Relaxed structures: R-3m CaCN2(11-20) on F-43m CdS(110)

3 cells of CaCN2(11-20) on 4 of CdS(110), with [1-102] along [1-1-1]; the film is strained by +3.6% and −0.4% in the plane and −1.7% along its normal. The learned potential PET-MAD placed the film on the substrate, for up to three pairs of terminations. DFT then relaxed up to 6 Å on each side of the interface, with the rest of the substrate held and the rest of the film rigid, and the same atoms of each slab alone.

The interface (30 C, 30 Ca, 44 Cd, 60 N and 44 S atoms), relaxed in r2SCAN+rVV10:
208
Lattice="8.2902 5.862 0 -8.2902 5.862 0 0 0 53.76" pbc="T T F"
S -2.065 1.59 7.273
S 2.08 1.59 7.273
S -2.065 7.452 7.273
S 2.08 7.452 7.273
Cd 0.007 0.443 7.922
Cd -4.138 6.305 7.922
Cd 0.007 6.305 7.922
Cd 4.152 6.305 7.922
Cd -2.067 2.965 9.37
Cd 2.078 2.965 9.37
Cd -2.067 8.827 9.37
Cd 2.078 8.827 9.37
S -4.14 4.418 9.539
S 0.006 4.418 9.539
S 4.151 4.418 9.539
S 0.005 10.28 9.539
S -2.069 1.511 11.51
S 2.076 1.511 11.51
S -2.069 7.373 11.51
S 2.076 7.373 11.51
Cd 0.003 0.048 11.604
Cd -4.142 5.91 11.604
Cd 0.003 5.91 11.604
Cd 4.149 5.91 11.604
Cd -2.072 2.931 13.615
Cd 2.072 2.931 13.615
S -4.145 4.396 13.615
S 0 4.396 13.615
S 4.145 4.396 13.615
Cd -2.073 8.793 13.615
Cd 2.072 8.793 13.615
S 0 10.258 13.615
Cd 0 0 15.687
S -2.073 1.466 15.687
S 2.073 1.466 15.687
Cd -4.145 5.862 15.687
Cd 0 5.862 15.687
Cd 4.145 5.862 15.687
S -2.072 7.327 15.687
S 2.072 7.327 15.687
Cd -2.072 2.931 17.76
Cd 2.072 2.931 17.76
S -4.145 4.396 17.76
S 0 4.396 17.76
S 4.145 4.396 17.76
Cd -2.073 8.793 17.76
Cd 2.072 8.793 17.76
S 0 10.258 17.76
Cd 0 0 19.832
S -2.073 1.466 19.832
S 2.073 1.466 19.832
Cd -4.145 5.862 19.832
Cd 0 5.862 19.832
Cd 4.145 5.862 19.832
S -2.072 7.327 19.832
S 2.072 7.327 19.832
Cd -2.072 2.931 21.905
Cd 2.072 2.931 21.905
S -4.145 4.396 21.905
S 0 4.396 21.905
S 4.145 4.396 21.905
Cd -2.073 8.793 21.905
Cd 2.072 8.793 21.905
S 0 10.258 21.905
S -2.067 7.292 23.937
S 6.19 7.261 23.922
Cd 0.034 0.024 23.956
S 2.077 1.513 24.029
Cd 4.109 5.801 24.015
Cd -4.179 5.878 23.951
Cd 0.029 5.865 23.96
S 2.088 7.324 23.955
Cd -2.132 2.918 25.925
Cd -2.033 8.821 25.934
S -0.024 4.308 25.952
S -4.195 4.404 26.041
S 0.069 10.242 26.027
S 4.151 4.337 26.091
Cd 2.092 8.694 26.091
Cd 2.059 2.871 26.208
Cd -4.085 6.04 27.898
S 2.069 7.03 27.947
Cd -0.001 0.051 27.967
S -2.062 1.615 28.045
Cd -0.185 5.74 27.986
S -1.99 7.475 28.04
Cd 4.309 5.828 28.148
S 2.039 1.57 28.385
N -0.302 4.633 30.046
N 5.151 4.712 30.106
Ca -0.471 2.242 30.238
C 6.327 5.095 30.184
N 7.484 5.502 30.235
N -3.745 5.685 30.241
Ca -3.453 8.107 30.291
C -4.79 5.034 30.4
N -5.822 4.405 30.51
C 0.773 5.105 30.478
Ca 2.139 7.968 30.481
N 1.803 5.609 30.853
Ca -1.966 5.148 31.881
N 1.065 1.743 32.046
N -2.117 2.659 31.978
N -1.783 7.634 31.974
C 5.037 8.054 32.035
Ca 0.812 10.976 32.038
C 2.201 2.21 32.08
N 3.338 2.675 32.112
Ca 3.662 5.127 32.116
N 3.902 7.584 32.096
C -0.636 8.07 32.074
N 0.506 8.506 32.17
Ca -0.528 2.237 33.847
N -0.305 4.72 33.766
C -4.674 5.115 33.846
N -3.522 5.551 33.818
N 5.268 4.638 33.884
N -5.824 4.679 33.875
C 6.396 5.129 33.881
C 0.845 5.152 33.861
N 7.522 5.62 33.874
Ca -3.305 8.028 33.872
Ca 2.231 8.059 33.894
N 1.992 5.586 33.956
N 1.106 1.755 35.654
C 2.244 2.207 35.655
N -2.145 2.658 35.656
N 3.382 2.658 35.656
Ca -1.901 5.137 35.655
Ca 3.626 5.137 35.655
N -1.658 7.617 35.654
N 3.869 7.617 35.654
C -0.519 8.069 35.655
C 5.007 8.069 35.655
N 0.619 8.52 35.656
Ca 0.863 10.999 35.655
Ca -0.519 2.206 37.456
N -5.803 4.686 37.455
N -0.276 4.686 37.455
N 5.251 4.686 37.455
C -4.665 5.138 37.456
C 0.862 5.138 37.456
C 6.389 5.138 37.456
N -3.526 5.589 37.458
N 2 5.589 37.458
N 7.527 5.589 37.458
Ca -3.283 8.068 37.456
Ca 2.244 8.068 37.456
N 1.106 1.755 39.257
C 2.244 2.207 39.258
N -2.145 2.658 39.259
N 3.382 2.658 39.259
Ca -1.901 5.137 39.258
Ca 3.626 5.137 39.258
N -1.658 7.617 39.257
N 3.869 7.617 39.257
C -0.519 8.069 39.258
C 5.007 8.069 39.258
N 0.619 8.52 39.259
Ca 0.863 10.999 39.258
Ca -0.519 2.206 41.06
N -5.803 4.686 41.059
N -0.276 4.686 41.059
N 5.251 4.686 41.059
C -4.665 5.138 41.06
C 0.862 5.138 41.06
C 6.389 5.138 41.06
N -3.526 5.589 41.061
N 2 5.589 41.061
N 7.527 5.589 41.061
Ca -3.283 8.068 41.06
Ca 2.244 8.068 41.06
Ca -1.896 5.139 42.832
Ca 3.63 5.139 42.832
Ca 0.867 11.001 42.832
N 1.1 1.759 42.883
C 2.245 2.208 42.89
N -2.137 2.659 42.89
N 3.39 2.659 42.89
N -1.664 7.621 42.883
N 3.863 7.621 42.883
C -0.519 8.07 42.89
C 5.008 8.07 42.89
N 0.626 8.521 42.89
N -5.792 4.673 44.656
N -0.265 4.673 44.656
N 5.262 4.673 44.656
C -4.659 5.14 44.65
C 0.868 5.14 44.65
C 6.395 5.14 44.65
N -3.527 5.609 44.663
N 2 5.609 44.663
N 7.527 5.609 44.663
Ca -0.512 2.209 44.788
Ca -3.275 8.071 44.788
Ca 2.252 8.071 44.788
Ca -1.891 5.143 46.309
Ca 3.636 5.143 46.309
Ca 0.872 11.005 46.309
N 1.202 1.575 46.429
C 2.252 2.212 46.448
N -2.222 2.847 46.44
N 3.304 2.847 46.44
N -1.561 7.437 46.429
N 3.966 7.437 46.429
C -0.511 8.074 46.448
C 5.016 8.074 46.448
N 0.541 8.709 46.44

The strained slab of R-3m CaCN2(11-20) alone (30 C, 30 Ca and 60 N atoms), relaxed in r2SCAN+rVV10:
120
Lattice="8.2902 5.862 0 -8.2902 5.862 0 0 0 30.24" pbc="T T F"
N -5.706 4.491 7.097
N -0.18 4.491 7.097
N 5.347 4.491 7.097
C -4.661 5.138 7.091
C 0.865 5.137 7.091
C 6.392 5.137 7.091
N -3.616 5.784 7.094
N 1.91 5.784 7.094
N 7.438 5.784 7.094
Ca -0.517 2.206 7.18
Ca -3.28 8.069 7.18
Ca 2.247 8.068 7.181
Ca -1.9 5.136 8.715
Ca 3.627 5.136 8.715
Ca 0.864 10.998 8.715
N 1.109 1.74 8.826
C 2.245 2.206 8.829
N -2.146 2.671 8.824
N 3.381 2.671 8.824
N -1.654 7.602 8.826
N 3.873 7.602 8.827
C -0.518 8.068 8.829
C 5.008 8.068 8.829
N 0.617 8.533 8.824
Ca -0.521 2.204 10.65
N -5.811 4.683 10.612
N -0.284 4.683 10.612
N 5.243 4.683 10.612
C -4.665 5.135 10.61
C 0.861 5.135 10.61
C 6.388 5.135 10.61
N -3.52 5.587 10.61
N 2.007 5.587 10.61
N 7.534 5.587 10.61
Ca -3.284 8.066 10.65
Ca 2.243 8.066 10.65
N 1.104 1.752 12.416
C 2.242 2.204 12.417
N -2.146 2.655 12.419
N 3.381 2.655 12.419
Ca -1.903 5.134 12.417
Ca 3.624 5.134 12.417
N -1.659 7.614 12.416
N 3.867 7.614 12.416
C -0.521 8.066 12.417
C 5.006 8.066 12.417
N 0.617 8.517 12.419
Ca 0.861 10.996 12.417
Ca -0.521 2.203 14.219
N -5.804 4.683 14.218
N -0.278 4.683 14.218
N 5.249 4.683 14.218
C -4.666 5.135 14.219
C 0.861 5.135 14.219
C 6.388 5.135 14.219
N -3.528 5.586 14.22
N 1.999 5.586 14.22
N 7.526 5.586 14.22
Ca -3.284 8.065 14.219
Ca 2.243 8.065 14.219
N 1.104 1.752 16.02
C 2.242 2.204 16.021
N -2.146 2.655 16.022
N 3.381 2.655 16.022
Ca -1.903 5.134 16.021
Ca 3.624 5.134 16.021
N -1.659 7.614 16.02
N 3.867 7.614 16.02
C -0.521 8.066 16.021
C 5.006 8.066 16.021
N 0.617 8.517 16.022
Ca 0.861 10.996 16.021
Ca -0.521 2.203 17.822
N -5.804 4.683 17.821
N -0.278 4.683 17.821
N 5.249 4.683 17.821
C -4.666 5.135 17.822
C 0.861 5.135 17.822
C 6.388 5.135 17.822
N -3.528 5.586 17.824
N 1.999 5.586 17.824
N 7.526 5.586 17.824
Ca -3.284 8.065 17.822
Ca 2.243 8.065 17.822
N 1.098 1.756 19.646
Ca -1.898 5.136 19.595
Ca 3.629 5.136 19.595
N -1.665 7.618 19.646
N 3.861 7.618 19.646
Ca 0.865 10.998 19.595
C 2.243 2.205 19.652
N -2.139 2.655 19.653
N 3.388 2.655 19.653
C -0.52 8.067 19.652
C 5.006 8.067 19.652
N 0.625 8.518 19.653
N -5.793 4.67 21.418
N -0.267 4.67 21.418
N 5.26 4.67 21.418
C -4.66 5.137 21.413
C 0.866 5.137 21.413
C 6.393 5.137 21.413
N -3.529 5.606 21.426
N 1.998 5.606 21.426
N 7.525 5.606 21.426
Ca -0.513 2.206 21.551
Ca -3.277 8.068 21.551
Ca 2.25 8.068 21.551
Ca -1.893 5.14 23.072
Ca 3.634 5.14 23.072
Ca 0.871 11.002 23.072
N 1.201 1.572 23.191
C 2.251 2.209 23.211
N -2.224 2.844 23.202
N 3.303 2.844 23.202
N -1.562 7.434 23.191
N 3.964 7.434 23.191
C -0.512 8.071 23.211
C 5.014 8.071 23.211
N 0.539 8.706 23.202
